Relaxed surfaces of Nd4Bi3Te (I4/mmm)

Miller indices refer to the conventional cell with roughly a = 6.5 Å, c = 13.0 Å. A slab's termination, or an adsorbate's site, needn't be the most stable one. Unless it was free, the lattice is the bulk crystal's, which may come from another functional.

A (001) slab with N added as an adsorbate (6 Bi, 1 N, 8 Nd and 2 Te atoms), relaxed in RPBE with the first 8 atoms held:
17
Lattice="6.5439 0 0 0 6.5439 0 0 0 25.351" pbc="T T F"
Bi 3.272 0 6.394
Bi 0 3.272 6.394
Nd 0 0 6.691
Nd 3.272 3.272 6.667
Te 0 0 9.801
Nd 3.272 0 9.801
Nd 0 3.272 9.801
Bi 3.272 3.272 9.801
Bi 0.01 3.227 13.063
Nd 3.28 3.263 13.098
Nd 0.038 6.506 13.076
Bi 3.317 6.534 13.063
Nd 3.682 0.15 16.339
Nd 6.394 2.862 16.339
Te 3.118 3.426 16.319
Bi 0.391 6.153 16.536
N 5.434 1.11 17.297

A (001) slab with N added as an adsorbate (6 Bi, 1 N, 8 Nd and 2 Te atoms), relaxed in RPBE with the first 8 atoms held:
17
Lattice="6.5439 0 0 0 6.5439 0 0 0 25.351" pbc="T T F"
Bi 0 0 6.286
Te 3.272 3.272 6.415
Nd 3.272 0 6.68
Nd 0 3.272 6.68
Nd 0 0 9.76
Bi 3.272 0 9.78
Bi 0 3.272 9.78
Nd 3.272 3.272 9.801
Te 0.035 0.006 13.018
Bi 3.261 3.226 13.047
Nd 0.009 3.269 13.048
Nd 3.314 6.499 13.136
Nd 0.221 0.378 16.329
Bi 3.489 6.335 16.319
Nd 2.904 3.062 16.366
Bi 6.184 3.628 16.429
N 1.112 2.147 17.312

A (001) slab (6 Bi, 8 Nd and 2 Te atoms), relaxed in r2SCAN+rVV10 with the first 8 atoms held:
16
Lattice="6.4373 0 0 0 6.4373 0 0 0 25.1926" pbc="T T F"
Te 0 0 10.998
Nd 3.219 0 10.998
Nd 0 3.219 10.998
Bi 3.219 3.219 10.998
Nd 0 0 14.237
Bi 3.219 0 14.216
Bi 0 3.219 14.216
Nd 3.219 3.219 14.194
Bi 3.219 0 7.664
Bi 0 3.219 7.664
Nd 0 0 7.91
Nd 3.219 3.219 7.895
Nd 3.219 0 17.283
Nd 0 3.219 17.283
Te 3.219 3.219 17.515
Bi 0 0 17.637

A (301) slab (30 Bi, 40 Nd and 10 Te atoms), relaxed in r2SCAN+rVV10:
80
Lattice="6.4373 0 0 0 39.1386 0 0 0 26.1028" pbc="T T F"
Te 3.219 0.671 7.698
Nd 0 0.838 8.019
Bi 3.219 23.407 8.044
Bi 0 3.846 8.258
Nd 0 23.579 8.365
Nd 3.219 3.755 8.61
Bi 0 26.612 8.707
Bi 3.219 6.917 8.817
Nd 3.219 26.477 9.005
Nd 0 6.924 9.079
Bi 3.219 29.685 9.244
Bi 0 10.092 9.255
Nd 3.219 10.012 9.525
Nd 0 29.654 9.502
Te 3.219 13.214 9.798
Te 0 32.826 9.798
Nd 0 13.183 10.025
Nd 3.219 32.773 10.032
Bi 0 16.37 10.207
Bi 3.219 35.952 10.241
Nd 3.219 16.354 10.488
Nd 0 35.909 10.539
Bi 3.219 19.513 10.713
Nd 3.219 39.111 10.87
Nd 0 19.455 10.972
Bi 0 39.112 10.97
Nd 3.219 22.67 11.213
Bi 0 22.711 11.36
Nd 0 3.162 11.556
Bi 3.219 3.148 11.662
Nd 0 25.901 11.962
Te 3.219 25.89 12.047
Te 0 6.348 12.095
Nd 3.219 6.33 12.106
Bi 0 29.077 12.528
Nd 3.219 29.092 12.548
Nd 0 9.535 12.572
Bi 3.219 9.519 12.567
Bi 0 12.693 13.051
Nd 3.219 12.693 13.051
Nd 0 32.263 13.051
Bi 3.219 32.263 13.051
Nd 0 15.852 13.53
Bi 3.219 15.867 13.535
Bi 0 35.448 13.574
Nd 3.219 35.433 13.555
Te 0 19.039 14.008
Nd 3.219 19.056 13.996
Nd 0 38.625 14.14
Te 3.219 38.635 14.056
Bi 3.219 22.239 14.44
Nd 0 22.224 14.547
Bi 0 2.676 14.742
Nd 3.219 2.717 14.889
Nd 0 5.932 15.131
Bi 0 25.413 15.133
Nd 3.219 25.414 15.232
Bi 3.219 5.873 15.39
Nd 3.219 9.033 15.615
Nd 0 28.616 15.564
Bi 0 9.017 15.895
Bi 3.219 28.573 15.861
Nd 0 12.203 16.078
Nd 3.219 31.752 16.071
Te 3.219 12.173 16.305
Te 0 31.7 16.304
Nd 3.219 15.375 16.578
Nd 0 34.872 16.6
Bi 0 15.294 16.848
Bi 3.219 34.841 16.859
Nd 0 18.463 17.024
Nd 3.219 38.048 17.098
Bi 3.219 18.469 17.286
Bi 0 37.913 17.396
Nd 3.219 21.632 17.492
Nd 0 1.808 17.738
Bi 0 21.54 17.845
Bi 3.219 1.98 18.059
Nd 0 24.549 18.084
Te 3.219 24.716 18.405

A (301) slab (15 Bi, 20 Nd and 5 Te atoms), relaxed in r2SCAN+rVV10 with the first 16 atoms held:
40
Lattice="6.4373 0 0 -3.2187 19.5693 0 0 0 25.5736" pbc="T T F"
Bi 0 8.991 10.935
Nd 3.219 8.97 10.931
Nd 0 12.164 11.464
Te 3.219 12.164 11.464
Bi 0 15.337 11.993
Nd 3.219 15.358 11.997
Nd 0 18.511 12.522
Bi 3.219 18.511 12.522
Nd 0 2.094 13.048
Bi 3.219 2.115 13.051
Te 0 5.288 13.581
Nd 3.219 5.288 13.581
Nd 0 8.482 14.113
Bi 3.219 8.461 14.11
Bi 0 11.634 14.639
Nd 3.219 11.634 14.639
Bi 3.219 9.6 7.672
Nd 0 9.798 7.932
Bi 0 12.85 8.189
Nd 3.219 12.718 8.437
Bi 3.219 15.941 8.692
Nd 0 15.91 8.961
Te 0 19.093 9.276
Nd 3.219 19.038 9.5
Bi 0 2.659 9.73
Nd 3.219 2.658 10.015
Bi 3.219 5.811 10.312
Nd 0 5.738 10.55
Nd 0 14.865 15.028
Bi 3.219 14.805 15.307
Nd 3.219 17.99 15.542
Te 0 17.96 15.777
Nd 3.219 1.596 16.09
Bi 0 1.507 16.363
Nd 0 4.683 16.593
Bi 3.219 4.685 16.866
Nd 3.219 7.859 17.133
Bi 0 7.775 17.428
Nd 0 10.797 17.597
Te 3.219 10.991 17.874

A (105) slab (30 Bi, 40 Nd and 10 Te atoms), relaxed in r2SCAN+rVV10:
80
Lattice="6.4373 0 0 0 34.6639 0 0 0 27.4689" pbc="T T F"
Te 3.219 2.846 7.662
Nd 0 2.755 8.02
Bi 0 10.13 8.197
Bi 3.219 27.437 8.187
Nd 3.219 9.992 8.535
Nd 0 27.289 8.518
Bi 3.219 17.247 8.775
Bi 0 34.498 8.822
Nd 3.219 0.042 9.185
Nd 0 17.162 9.196
Bi 3.219 7.083 9.424
Bi 0 24.389 9.446
Nd 0 7.318 9.719
Nd 3.219 24.573 9.716
Te 0 14.293 10.134
Te 3.219 31.684 10.105
Nd 3.219 14.477 10.346
Nd 0 31.764 10.379
Bi 3.219 21.524 10.616
Bi 0 4.221 10.728
Nd 3.219 4.157 10.662
Nd 0 21.612 10.925
Nd 0 11.306 11.231
Nd 3.219 28.685 11.181
Bi 3.219 11.384 11.311
Bi 0 28.687 11.303
Nd 3.219 18.554 11.804
Nd 0 1.186 11.925
Bi 3.219 1.216 12.026
Bi 0 18.551 11.964
Nd 3.219 8.348 12.502
Nd 0 25.669 12.51
Te 0 8.392 12.63
Te 3.219 25.727 12.585
Nd 0 15.543 13.169
Bi 3.219 15.593 13.23
Nd 3.219 32.875 13.16
Bi 0 32.913 13.251
Bi 3.219 5.347 13.644
Nd 3.219 22.704 13.71
Nd 0 5.382 13.759
Bi 0 22.74 13.825
Bi 0 12.493 14.239
Bi 3.219 29.838 14.218
Nd 3.219 12.543 14.3
Nd 0 29.875 14.309
Te 3.219 19.695 14.839
Te 0 2.36 14.884
Nd 3.219 2.417 14.959
Nd 0 19.739 14.967
Bi 0 26.87 15.442
Bi 3.219 9.535 15.504
Nd 3.219 26.901 15.544
Nd 0 9.533 15.665
Bi 0 16.703 16.158
Nd 3.219 16.78 16.238
Bi 3.219 34.063 16.165
Nd 0 34.066 16.288
Nd 3.219 6.474 16.544
Bi 3.219 23.866 16.741
Nd 0 23.929 16.807
Bi 0 6.563 16.853
Nd 0 13.609 17.123
Nd 3.219 30.986 17.09
Te 3.219 13.794 17.335
Te 0 31.067 17.364
Nd 3.219 20.769 17.75
Nd 0 3.514 17.753
Bi 3.219 3.698 18.023
Bi 0 21.003 18.045
Nd 3.219 10.925 18.273
Nd 0 28.044 18.284
Bi 3.219 28.253 18.647
Bi 0 10.84 18.694
Nd 0 18.095 18.934
Nd 3.219 0.798 18.951
Bi 0 0.649 19.282
Bi 3.219 17.956 19.272
Nd 3.219 25.331 19.449
Te 0 25.24 19.807

A (101) slab (9 Bi, 12 Nd and 3 Te atoms), relaxed in r2SCAN+rVV10 with the first 12 atoms held:
24
Lattice="6.4373 0 0 -3.2187 7.1944 0 0 0 31.3523" pbc="T T F"
Te 0 2.874 12.078
Nd 3.219 2.874 12.078
Nd 0 5.771 13.527
Bi 3.219 5.752 13.517
Nd 0 1.434 14.956
Bi 3.219 1.434 14.956
Bi 0 4.312 16.396
Nd 3.219 4.293 16.386
Nd 0 7.189 17.835
Te 3.219 7.189 17.835
Nd 0 2.891 19.284
Bi 3.219 2.872 19.274
Bi 0 1.47 7.624
Nd 3.219 1.562 7.945
Bi 3.219 4.366 9.117
Nd 0 4.175 9.3
Bi 0 7.157 10.605
Nd 3.219 7.178 10.554
Bi 0 5.793 20.734
Nd 3.219 5.75 20.747
Nd 3.219 1.547 22.031
Bi 0 1.349 22.296
Nd 0 4.177 23.334
Te 3.219 4.276 23.68

A (105) slab (15 Bi, 20 Nd and 5 Te atoms), relaxed in r2SCAN+rVV10 with the first 16 atoms held:
40
Lattice="6.4373 0 0 -3.2187 17.3319 0 0 0 26.8715" pbc="T T F"
Nd 0 11.941 11.325
Bi 3.219 11.949 11.345
Nd 0 1.789 11.942
Te 3.219 1.789 11.942
Bi 0 8.96 12.54
Nd 3.219 8.968 12.559
Nd 0 16.132 13.137
Bi 3.219 16.132 13.137
Nd 0 5.964 13.715
Bi 3.219 5.972 13.734
Te 0 13.143 14.332
Nd 3.219 13.143 14.332
Bi 0 2.983 14.929
Nd 3.219 2.991 14.949
Nd 0 10.155 15.527
Bi 3.219 10.155 15.527
Bi 3.219 3.528 7.642
Nd 0 3.377 7.941
Bi 0 10.694 8.212
Nd 3.219 10.576 8.586
Bi 0 0.474 8.861
Nd 3.219 0.624 9.094
Te 3.219 7.701 9.516
Nd 0 7.873 9.673
Bi 0 14.909 10.045
Nd 3.219 14.997 10.272
Nd 3.219 4.733 10.665
Bi 0 4.803 10.711
Nd 0 0 16.174
Bi 0 17.284 16.153
Nd 3.219 7.121 16.571
Te 0 7.185 16.76
Nd 0 14.196 17.212
Bi 3.219 14.413 17.437
Nd 0 4.168 17.747
Bi 3.219 4.355 18.079
Nd 3.219 11.501 18.315
Bi 0 11.329 18.618
Nd 3.219 1.425 18.855
Te 0 1.319 19.192
